Relaxed structures: I4/mmm Bi2O2Se(101) on Pmn21 AgCu2PS4(010)

4 cells of Bi2O2Se(101) on 2 of AgCu2PS4(010), with [010] along [100]; the film is strained by −2.4% and −4.1% in the plane and +3.1% along its normal. The learned potential PET-MAD placed the film on the substrate, for up to three pairs of terminations. DFT then relaxed up to 6 Å on each side of the interface, with the rest of the substrate held and the rest of the film rigid, and the same atoms of each slab alone.

The strained slab of I4/mmm Bi2O2Se(101) alone (48 Bi, 48 O and 24 Se atoms), relaxed in r2SCAN+rVV10:
120
Lattice="0 7.5813 0 -12.296 0 0 0 0 34.56" pbc="T T F"
Bi -7.707 0.019 6.62
Bi -1.56 1.914 6.619
Bi -7.707 3.81 6.62
Bi -1.56 5.705 6.62
O -0.296 0.019 6.797
O -6.444 1.914 6.797
O -0.296 3.809 6.796
O -6.444 5.705 6.796
Se -3.452 0.018 7.719
Se -9.6 1.913 7.72
Se -3.452 3.809 7.719
Se -9.6 5.704 7.72
O -6.905 0.02 8.627
O -0.757 1.915 8.627
O -6.905 3.81 8.628
O -0.757 5.706 8.627
Bi -11.829 0.02 8.836
Bi -5.681 1.915 8.836
Bi -11.829 3.81 8.836
Bi -5.681 5.706 8.836
Bi -8.59 0.021 10.36
Bi -2.442 1.916 10.36
Bi -8.59 3.812 10.36
Bi -2.442 5.707 10.36
O -1.159 0.018 10.614
O -7.308 1.914 10.614
O -1.159 3.809 10.614
O -7.308 5.705 10.614
Se -4.519 0.017 11.578
Se -10.668 1.912 11.578
Se -4.519 3.808 11.578
Se -10.668 5.703 11.578
O -7.887 0.017 12.482
O -1.739 1.912 12.482
O -7.887 3.807 12.482
O -1.739 5.703 12.482
Bi -0.517 0.027 12.837
Bi -6.665 1.923 12.837
Bi -0.517 3.818 12.837
Bi -6.665 5.713 12.837
Bi -9.617 0.011 14.074
Bi -3.469 1.907 14.074
Bi -9.617 3.802 14.074
Bi -3.469 5.697 14.074
O -2.245 0.015 14.429
O -8.393 1.91 14.429
O -2.245 3.806 14.429
O -8.393 5.701 14.429
Se -5.627 0.015 15.366
Se -11.775 1.91 15.366
Se -5.627 3.805 15.366
Se -11.775 5.7 15.366
O -9.015 0.017 16.3
O -2.867 1.912 16.3
O -9.015 3.807 16.3
O -2.867 5.703 16.3
Bi -1.645 0.027 16.655
Bi -7.793 1.923 16.655
Bi -1.645 3.818 16.655
Bi -7.793 5.713 16.655
Bi -10.745 0.011 17.892
Bi -4.597 1.907 17.892
Bi -10.745 3.802 17.892
Bi -4.597 5.697 17.892
O -3.372 0.015 18.247
O -9.52 1.91 18.247
O -3.372 3.806 18.247
O -9.52 5.701 18.247
Se -6.755 0.015 19.184
Se -0.607 1.91 19.184
Se -6.755 3.805 19.184
Se -0.607 5.7 19.184
O -10.143 0.017 20.118
O -3.995 1.912 20.118
O -10.143 3.807 20.118
O -3.995 5.703 20.118
Bi -2.773 0.027 20.473
Bi -8.921 1.923 20.473
Bi -2.773 3.818 20.473
Bi -8.921 5.713 20.473
Bi -11.873 0.011 21.71
Bi -5.725 1.907 21.71
Bi -11.873 3.802 21.71
Bi -5.725 5.697 21.71
O -4.5 0.015 22.066
O -10.648 1.91 22.066
O -4.5 3.806 22.066
O -10.648 5.701 22.066
Se -7.883 0.015 23.002
Se -1.735 1.91 23.002
Se -7.883 3.805 23.002
Se -1.735 5.7 23.002
O -11.242 0.016 23.929
O -5.094 1.911 23.929
O -11.242 3.806 23.929
O -5.094 5.702 23.929
Bi -3.809 0.016 24.208
Bi -9.957 1.911 24.208
Bi -3.809 3.806 24.208
Bi -9.957 5.702 24.208
Bi -0.591 0.017 25.699
Bi -6.739 1.912 25.699
Bi -0.591 3.807 25.699
Bi -6.739 5.703 25.699
O -5.495 0.016 25.916
O -11.643 1.912 25.916
O -5.495 3.807 25.916
O -11.643 5.702 25.916
Se -8.93 0.014 26.802
Se -2.782 1.909 26.802
Se -8.93 3.805 26.802
Se -2.782 5.7 26.802
O -12.103 0.017 27.75
O -5.955 1.912 27.75
O -12.103 3.807 27.75
O -5.955 5.703 27.75
Bi -4.699 0.02 27.926
Bi -10.847 1.915 27.926
Bi -4.699 3.81 27.926
Bi -10.847 5.706 27.926
